Relaxed surfaces of TmCoO3 (Pnma)

Miller indices refer to the conventional cell with roughly a = 5.4 Å, b = 7.3 Å, c = 5.1 Å. A slab's termination, or an adsorbate's site, needn't be the most stable one. Unless it was free, the lattice is the bulk crystal's, which may come from another functional.

A (121) slab (16 Co, 48 O and 16 Tm atoms), relaxed in r2SCAN+U:
80
Lattice="7.396 0 0 -0.4803 10.3672 0 0 0 25.2785" pbc="T T F"
O 3.621 1.663 7.821
O -0.109 3.37 7.826
O -0.398 8.615 7.795
O 3.803 6.787 7.877
O 1.894 5.012 8.219
Tm 1.866 2.727 8.547
Tm 5.436 2.649 8.643
Co 3.935 0.118 8.816
O 5.822 0.486 8.8
Co 0.123 4.929 8.815
Tm 1.993 7.64 8.835
O 1.672 9.796 8.835
Co -0.211 10.101 8.786
Co 3.634 5.26 8.87
Tm 5.597 7.491 8.921
O 5.576 5.05 9.154
O 0.212 6.665 9.659
O 3.985 8.788 9.745
O 0.739 1.403 9.834
O 3.447 3.554 9.823
O 3.077 6.246 10.283
O 0.549 4.084 10.376
O 6.894 9.236 10.386
O 3.706 0.867 10.461
O 5.796 2.529 10.782
Tm 5.699 0.141 11.098
Tm 1.832 0.042 11.196
Co 0.253 2.473 11.344
O 5.531 7.083 11.293
Co -0.01 7.633 11.31
Co 3.696 7.693 11.319
O 1.831 8.239 11.308
Co 3.951 2.516 11.353
Tm 6.05 4.945 11.427
Tm 2.198 4.82 11.66
O 2.101 2.469 11.916
O 4.209 4.156 12.3
O 7.342 0.88 12.378
O 0.523 6.094 12.351
O 4.208 9.135 12.451
O 7.126 3.577 12.827
O 4.472 1.465 12.9
O 3.415 6.618 12.927
O -0.271 8.557 12.979
O 1.837 10.243 13.362
Tm 1.74 7.893 13.619
Tm 5.284 7.768 13.851
Co -0.013 10.197 13.926
Co 3.685 10.239 13.934
O 2.107 4.473 13.971
Co 0.242 5.02 13.959
Co 3.948 5.079 13.968
O 5.803 5.629 13.986
Tm 2.587 2.303 14.082
Tm 6.115 2.205 14.181
O 5.538 10.183 14.496
O 0.712 1.478 14.818
O 4.44 3.476 14.893
O 3.389 8.629 14.902
O 0.861 6.466 14.996
O 3.679 0.942 15.445
O -0.047 3.925 15.534
O 0.491 9.158 15.455
O 3.726 6.047 15.62
O 5.758 7.663 16.124
O 2.267 2.917 16.444
Tm 1.945 5.072 16.443
Tm 5.737 5.221 16.357
Co 0.304 7.453 16.409
O 5.992 1.859 16.478
Co 0.483 2.227 16.462
Co 4.149 2.612 16.493
Co 3.815 7.784 16.464
Tm 5.898 10.064 16.635
Tm 2.072 9.986 16.732
O 2.044 7.7 17.059
O 0.135 5.926 17.401
O 0.798 0.682 17.458
O 4.336 4.098 17.483
O 4.047 9.342 17.452

A (100) slab (8 Co, 24 O and 8 Tm atoms), relaxed in r2SCAN+U:
40
Lattice="5.0571 0 0 0 7.2807 0 0 0 25.5199" pbc="T T F"
O 1.688 3.804 7.811
O 1.688 7.117 7.811
Tm 2.431 1.82 8.43
O 4.631 5.461 8.512
O 0.36 1.82 8.805
Co 0.139 3.733 8.797
Co 0.139 7.188 8.797
Tm 2.489 5.461 8.983
O 3.506 0.373 9.788
O 3.506 3.267 9.788
O 0.916 4.014 10.422
O 0.916 6.907 10.422
Tm 4.875 1.82 10.996
O 3.051 5.461 11.181
Co 2.516 3.654 11.387
Co 2.516 7.267 11.387
O 1.965 1.82 11.506
Tm 0.058 5.461 11.867
O 4.063 0.383 12.479
O 4.063 3.258 12.479
O 1.534 4.023 13.041
O 1.534 6.898 13.041
Tm 2.587 1.82 13.653
O 4.494 5.461 14.014
Co 5.044 0.013 14.133
Co 5.044 3.627 14.133
O 0.523 1.82 14.339
Tm 2.346 5.461 14.524
O 3.445 0.373 15.098
O 3.445 3.267 15.098
O 0.977 4.013 15.732
O 0.977 6.908 15.732
Tm 5.018 1.82 16.537
Co 2.668 0.092 16.723
Co 2.668 3.548 16.723
O 2.889 5.461 16.715
O 2.102 1.82 17.008
Tm 4.96 5.461 17.09
O 4.217 0.164 17.709
O 4.217 3.476 17.709

A (301) slab (28 Co, 84 O and 28 Tm atoms), relaxed in r2SCAN+U with the first 53 atoms held:
140
Lattice="7.2807 0 0 0 16.1026 0 0 0 27.4955" pbc="T T F"
O 5.461 5.676 11.521
Co 0 6.243 11.54
Co 3.64 6.243 11.54
Co 0 14.294 11.54
Co 3.64 14.294 11.54
O 1.82 6.809 11.558
O 0.386 9.887 11.709
O 3.255 9.887 11.709
O 5.461 14.745 11.883
Tm 5.461 0.813 12.04
Tm 5.461 8.658 11.966
O 4.026 12.461 12.015
O 6.895 12.461 12.015
Tm 1.82 0.334 12.735
O 0.386 4.788 12.759
O 3.255 4.788 12.759
Tm 1.82 8.591 12.808
O 1.82 2.505 12.891
O 4.026 7.363 13.066
O 6.895 7.363 13.066
Co 0 2.956 13.235
Co 3.64 2.956 13.235
O 5.461 10.441 13.216
Co 0 11.007 13.235
Co 3.64 11.007 13.235
O 1.82 11.574 13.253
O 0.386 14.651 13.403
O 3.255 14.651 13.403
O 5.461 3.407 13.578
O 4.026 1.123 13.71
O 6.895 1.123 13.71
Tm 5.461 5.578 13.735
Tm 5.461 13.423 13.661
Tm 1.82 5.098 14.43
O 0.386 9.553 14.454
O 3.255 9.553 14.454
Tm 1.82 13.356 14.503
O 1.82 7.27 14.586
O 4.026 12.128 14.761
O 6.895 12.128 14.761
O 1.82 0.236 14.948
Co 0 7.72 14.93
Co 3.64 7.72 14.93
O 5.461 15.205 14.911
Co 0 15.772 14.93
Co 3.64 15.772 14.93
O 0.386 3.313 15.098
O 3.255 3.313 15.098
O 5.461 8.171 15.273
Tm 5.461 2.085 15.356
O 4.026 5.888 15.405
O 6.895 5.888 15.405
Tm 5.461 10.343 15.43
O 1.82 4.38 7.784
Tm 1.82 2.209 7.86
O 0.144 6.625 7.858
O 3.496 6.625 7.858
O 5.461 12.785 7.941
O 1.82 13.297 8.144
O 0.294 0.321 8.287
O 3.346 0.321 8.287
Co 0.068 4.794 8.283
Co 3.573 4.794 8.283
Co 0.047 12.809 8.351
Co 3.593 12.809 8.351
O 5.461 5.064 8.496
O 3.851 2.901 8.587
O 7.07 2.901 8.587
Tm 5.461 15.435 8.595
Tm 5.461 7.108 8.681
Tm 1.82 6.915 9.22
Tm 1.82 15.216 9.386
O 1.82 9.111 9.472
O 0.234 11.426 9.526
O 3.406 11.426 9.526
O 4.022 14.027 9.644
O 6.899 14.027 9.644
O 5.461 0.964 9.84
Co 0.012 1.45 9.839
Co 3.629 1.45 9.839
O 1.82 1.964 9.925
Co 0.068 9.554 9.926
Co 3.573 9.554 9.926
O 5.461 9.931 10.032
O 0.394 5.086 10.06
O 3.246 5.086 10.06
Tm 5.461 3.782 10.226
O 4.036 7.741 10.348
O 6.885 7.741 10.348
Tm 5.461 12.124 10.324
Tm 1.82 11.696 11.05
O 0.376 0.005 11.068
O 3.264 0.005 11.068
Tm 1.82 3.812 11.159
O 1.82 13.856 11.153
O 4.013 2.583 11.365
O 6.908 2.583 11.365
Tm 1.82 9.776 16.13
O 0.446 14.299 16.135
O 3.194 14.299 16.135
Tm 1.82 2.092 16.301
O 1.82 11.956 16.293
O 4.033 0.818 16.408
O 6.888 0.818 16.408
O 5.461 3.933 16.536
Co 3.654 4.458 16.626
Co 7.268 4.458 16.626
O 1.82 4.95 16.609
Co 0.032 12.491 16.654
Co 3.609 12.491 16.654
O 0.378 8.033 16.818
O 3.263 8.033 16.818
O 5.461 12.927 17.045
Tm 5.461 6.861 17.101
O 4.018 10.631 17.059
O 6.904 10.631 17.059
Tm 5.461 15.107 17.266
Tm 1.82 6.606 17.792
O 0.24 3.021 17.859
O 3.401 3.021 17.859
O 1.82 0.743 17.983
Tm 1.82 14.639 17.953
Co 3.695 1.121 18.186
Co 7.226 1.121 18.186
O 3.944 5.592 18.158
O 6.977 5.592 18.158
O 5.461 8.697 18.343
Co 3.733 9.322 18.307
Co 7.188 9.322 18.307
O 1.82 9.533 18.371
O 0.398 12.839 18.465
O 3.242 12.839 18.465
Tm 5.461 3.733 18.604
O 5.461 1.588 18.653
O 3.841 15.493 18.659
O 7.08 15.493 18.659
Tm 5.461 11.574 18.78
Tm 1.82 11.412 19.335
O 3.836 10.467 19.731
O 7.085 10.467 19.731

A (001) slab (12 Co, 36 O and 12 Tm atoms), relaxed in r2SCAN+U:
60
Lattice="5.3969 0 0 0 7.2807 0 0 0 29.8655" pbc="T T F"
O 3.617 3.819 7.783
O 3.617 7.102 7.783
O 5.236 1.82 8.169
Tm 2.468 5.461 8.55
Tm 3.068 1.82 8.61
Co 5.217 0.028 8.688
Co 5.217 3.612 8.688
O 0.215 5.461 8.968
O 1.601 0.372 9.576
O 1.601 3.268 9.576
O 4.353 0.366 10.261
O 4.353 3.274 10.261
O 2.914 5.461 10.607
Tm 0.452 1.82 11.005
Co 2.703 0.003 11.137
Co 2.703 3.637 11.137
Tm 5.048 5.461 11.217
O 2.542 1.82 11.688
O 1.09 4.038 12.106
O 1.09 6.883 12.106
O 3.788 4.036 12.7
O 3.788 6.886 12.7
O 5.249 1.82 13.118
Tm 2.323 5.461 13.566
Co 0.023 0 13.665
Co 0.023 3.64 13.665
Tm 3.136 1.82 13.781
O 0.199 5.461 14.206
O 1.661 0.387 14.631
O 1.661 3.254 14.631
O 4.36 0.387 15.234
O 4.36 3.254 15.234
O 2.898 5.461 15.659
Tm 0.437 1.82 16.084
Co 2.722 0 16.2
Co 2.722 3.64 16.2
Tm 5.022 5.461 16.3
O 2.55 1.82 16.748
O 1.09 4.036 17.165
O 1.09 6.886 17.165
O 3.789 4.038 17.76
O 3.789 6.883 17.76
O 5.241 1.82 18.178
Tm 2.35 5.461 18.649
Co 0.004 0.003 18.728
Co 0.004 3.637 18.728
Tm 3.15 1.82 18.86
O 0.215 5.461 19.259
O 1.654 0.366 19.605
O 1.654 3.274 19.605
O 4.299 0.372 20.289
O 4.299 3.268 20.289
O 2.913 5.461 20.898
Co 2.518 0.028 21.178
Co 2.518 3.612 21.178
Tm 0.37 1.82 21.256
Tm 5.166 5.461 21.316
O 2.537 1.82 21.697
O 0.918 3.819 22.083
O 0.918 7.102 22.083
